Relaxed surfaces of CuAs2O4 (P42/mbc)

Miller indices refer to the conventional cell with roughly a = 8.6 Å, c = 5.6 Å. A slab's termination, or an adsorbate's site, needn't be the most stable one. Unless it was free, the lattice is the bulk crystal's, which may come from another functional.

A (110) slab with H added as an adsorbate (16 As, 8 Cu, 1 H and 32 O atoms, net moment 7 μB), relaxed in r2SCAN with the first 20 atoms held:
57
Lattice="5.5434 0 0 0 12.2789 0 0 0 27.533" pbc="T T F"
O 1.378 3.042 5.855
O 4.15 3.055 5.855
As 5.532 2.233 6.662
As 2.761 3.872 6.653
O 2.764 2.88 8.15
O 5.536 3.241 8.148
As 5.536 6.356 8.591
As 2.765 12.057 8.605
O 2.764 7.883 9.287
O 5.536 10.53 9.292
O 1.383 0.539 9.508
O 4.146 0.539 9.509
Cu 1.378 3.066 9.466
Cu 4.15 3.067 9.466
O 1.374 5.594 9.494
O 4.154 5.594 9.492
O 5.536 7.883 9.503
Cu 1.378 9.206 9.479
Cu 4.15 9.206 9.479
O 2.764 10.529 9.517
As 2.765 6.434 10.314
As 5.536 11.974 10.326
O 5.536 2.896 10.82
O 2.764 3.222 10.826
O 1.393 9.203 11.915
O 4.139 9.201 11.915
As 2.763 2.18 12.241
As 5.535 3.875 12.277
As 5.538 8.391 12.771
As 2.767 9.981 12.857
O 1.377 3.01 13.11
O 4.151 3.007 13.11
O 2.765 8.899 14.25
O 5.537 9.454 14.168
As 2.765 5.79 14.744
As 5.52 0.105 14.924
O 2.761 1.642 15.464
Cu 1.369 2.986 15.488
Cu 4.155 2.986 15.493
O 5.535 4.334 15.457
O 1.388 6.612 15.624
O 4.145 6.612 15.626
Cu 1.307 8.995 15.564
Cu 4.229 8.974 15.56
O 2.763 4.314 15.715
O 5.533 1.656 15.786
O 1.377 11.63 15.832
O 4.14 11.633 15.869
As 5.539 5.784 16.464
As 2.748 0.281 16.575
O 5.542 8.71 17.044
O 2.771 9.137 17.111
H 2.817 10.023 17.501
As 2.793 7.898 18.54
As 0.023 9.531 18.582
O 1.407 8.62 19.378
O 4.139 8.696 19.381

A (110) slab with H added as an adsorbate (16 As, 8 Cu, 1 H and 32 O atoms, net moment 7 μB), relaxed in r2SCAN with the first 20 atoms held:
57
Lattice="5.5434 0 0 0 12.2789 0 0 0 27.533" pbc="T T F"
O 1.378 3.042 5.855
O 4.15 3.055 5.855
As 5.532 2.233 6.662
As 2.761 3.872 6.653
O 2.764 2.88 8.15
O 5.536 3.241 8.148
As 5.536 6.356 8.591
As 2.765 12.057 8.605
O 2.764 7.883 9.287
O 5.536 10.53 9.292
O 1.383 0.539 9.508
O 4.146 0.539 9.509
Cu 1.378 3.066 9.466
Cu 4.15 3.067 9.466
O 1.374 5.594 9.494
O 4.154 5.594 9.492
O 5.536 7.883 9.503
Cu 1.378 9.206 9.479
Cu 4.15 9.206 9.479
O 2.764 10.529 9.517
As 2.765 6.435 10.314
As 5.536 11.973 10.326
O 5.536 2.907 10.826
O 2.765 3.231 10.826
O 1.371 9.215 11.883
O 4.152 9.209 11.885
As 2.768 2.223 12.265
As 5.538 3.914 12.265
As 5.536 8.402 12.781
As 2.762 10.005 12.776
O 1.38 3.065 13.119
O 4.152 3.071 13.12
O 2.755 8.905 14.142
O 5.539 9.449 14.195
As 5.526 0.228 14.836
As 2.781 5.892 14.836
O 2.773 1.706 15.481
Cu 1.386 3.062 15.509
Cu 4.157 3.062 15.521
O 5.542 4.414 15.499
Cu 4.12 9.202 15.529
Cu 1.404 9.203 15.552
O 1.393 6.703 15.715
O 1.38 11.699 15.704
O 0.001 1.727 15.771
O 2.77 4.395 15.777
O 4.148 6.704 15.751
O 4.168 11.7 15.775
As 2.753 0.287 16.52
As 0.01 5.845 16.525
O 5.542 9.058 17.046
O 2.765 9.359 16.987
As 2.893 8.346 18.345
As 5.434 10.143 18.343
O 4.101 9.341 19.265
O 1.409 9.242 19.369
H 1.849 9.884 19.945

A (110) slab with H added as an adsorbate (16 As, 8 Cu, 1 H and 32 O atoms, net moment 7 μB), relaxed in r2SCAN with the first 20 atoms held:
57
Lattice="5.5434 0 0 0 12.2789 0 0 0 27.533" pbc="T T F"
O 1.378 3.042 5.855
O 4.15 3.055 5.855
As 5.532 2.233 6.662
As 2.761 3.872 6.653
O 2.764 2.88 8.15
O 5.536 3.241 8.148
As 5.536 6.356 8.591
As 2.765 12.057 8.605
O 2.764 7.883 9.287
O 5.536 10.53 9.292
O 1.383 0.539 9.508
O 4.146 0.539 9.509
Cu 1.378 3.066 9.466
Cu 4.15 3.067 9.466
O 1.374 5.594 9.494
O 4.154 5.594 9.492
O 5.536 7.883 9.503
Cu 1.378 9.206 9.479
Cu 4.15 9.206 9.479
O 2.764 10.529 9.517
As 2.765 6.433 10.316
As 5.536 11.976 10.325
O 5.536 2.915 10.825
O 2.764 3.242 10.818
O 1.379 9.194 11.929
O 4.149 9.194 11.929
As 5.536 3.96 12.239
As 2.765 2.256 12.273
As 5.536 8.36 12.791
As 2.764 10.053 12.764
O 1.381 3.127 13.103
O 4.147 3.128 13.103
O 2.764 9.074 14.227
O 5.536 9.387 14.216
As 2.764 5.95 14.818
As 5.536 0.569 15.1
O 2.765 1.815 15.408
Cu 1.391 3.212 15.407
Cu 4.139 3.211 15.407
O 5.537 4.457 15.37
O 1.392 11.781 15.513
O 4.138 11.781 15.513
O 1.347 6.797 15.613
O 4.183 6.797 15.611
Cu 1.375 9.255 15.575
Cu 4.153 9.256 15.575
O 2.765 4.566 15.886
As 2.765 0.34 16.394
As 5.536 5.916 16.44
O 5.537 1.433 16.732
O 5.536 9.167 16.912
O 2.764 9.503 16.885
H 5.536 0.791 17.464
As 5.538 10.252 18.327
As 2.766 8.623 18.443
O 1.381 9.51 19.187
O 4.147 9.516 19.187

A (110) slab with H added as an adsorbate (16 As, 8 Cu, 1 H and 32 O atoms, net moment 5.8 μB), relaxed in r2SCAN with the first 20 atoms held:
57
Lattice="5.5434 0 0 0 12.2789 0 0 0 27.533" pbc="T T F"
O 1.378 3.042 5.855
O 4.15 3.055 5.855
As 5.532 2.233 6.662
As 2.761 3.872 6.653
O 2.764 2.88 8.15
O 5.536 3.241 8.148
As 5.536 6.356 8.591
As 2.765 12.057 8.605
O 2.764 7.883 9.287
O 5.536 10.53 9.292
O 1.383 0.539 9.508
O 4.146 0.539 9.509
Cu 1.378 3.066 9.466
Cu 4.15 3.067 9.466
O 1.374 5.594 9.494
O 4.154 5.594 9.492
O 5.536 7.883 9.503
Cu 1.378 9.206 9.479
Cu 4.15 9.206 9.479
O 2.764 10.529 9.517
As 2.765 6.434 10.314
As 5.536 11.974 10.325
O 5.536 2.91 10.827
O 2.764 3.235 10.825
O 1.371 9.204 11.887
O 4.147 9.202 11.895
As 2.768 2.233 12.269
As 5.538 3.923 12.263
As 5.533 8.393 12.776
As 2.756 10.012 12.774
O 1.38 3.079 13.12
O 4.151 3.085 13.12
O 2.751 8.956 14.177
O 5.539 9.45 14.182
As 5.519 0.259 14.847
As 2.782 5.923 14.854
O 2.776 1.731 15.508
Cu 1.388 3.091 15.515
Cu 4.16 3.09 15.535
O 0 4.447 15.503
Cu 4.152 9.21 15.537
Cu 1.367 9.204 15.556
O 1.392 6.735 15.734
O 1.378 11.72 15.695
O 0.004 1.752 15.784
O 2.772 4.426 15.789
O 4.151 6.736 15.772
O 4.172 11.723 15.799
As 2.744 0.303 16.532
As 0.012 5.868 16.541
O 2.759 9.383 16.975
O 5.541 9.1 17.053
As 5.437 10.23 18.313
As 2.891 8.43 18.374
O 4.106 9.458 19.254
O 1.418 9.356 19.368
H 1.869 10.027 19.904

A (110) slab (16 As, 8 Cu and 32 O atoms, net moment 8 μB), relaxed in r2SCAN with the first 20 atoms held:
56
Lattice="5.5434 0 0 0 12.2789 0 0 0 27.533" pbc="T T F"
O 1.378 3.042 5.855
O 4.15 3.055 5.855
As 5.532 2.233 6.662
As 2.761 3.872 6.653
O 2.764 2.88 8.15
O 5.536 3.241 8.148
As 5.536 6.356 8.591
As 2.765 12.057 8.605
O 2.764 7.883 9.287
O 5.536 10.53 9.292
O 1.383 0.539 9.508
O 4.146 0.539 9.509
Cu 1.378 3.066 9.466
Cu 4.15 3.067 9.466
O 1.374 5.594 9.494
O 4.154 5.594 9.492
O 5.536 7.883 9.503
Cu 1.378 9.206 9.479
Cu 4.15 9.206 9.479
O 2.764 10.529 9.517
As 2.765 6.433 10.314
As 5.536 11.975 10.326
O 5.536 2.907 10.824
O 2.764 3.233 10.823
O 1.378 9.203 11.916
O 4.15 9.203 11.916
As 2.764 2.229 12.267
As 5.536 3.918 12.262
As 5.536 8.362 12.77
As 2.764 10.051 12.762
O 1.378 3.075 13.114
O 4.151 3.076 13.114
O 2.764 9.051 14.207
O 5.536 9.376 14.206
As 5.536 0.305 14.706
As 2.764 5.849 14.714
O 2.764 1.753 15.517
O 5.536 4.398 15.526
O 1.373 6.689 15.533
O 4.155 6.689 15.532
O 1.383 11.743 15.526
O 4.146 11.743 15.526
Cu 1.378 3.076 15.55
Cu 4.151 3.076 15.55
Cu 1.378 9.217 15.564
Cu 4.15 9.218 15.564
O 5.536 1.751 15.739
O 2.764 4.398 15.739
As 2.764 0.227 16.429
As 5.536 5.927 16.436
O 5.536 9.037 16.882
O 2.764 9.399 16.881
As 2.765 8.398 18.372
As 5.537 10.036 18.374
O 1.379 9.215 19.176
O 4.15 9.217 19.176
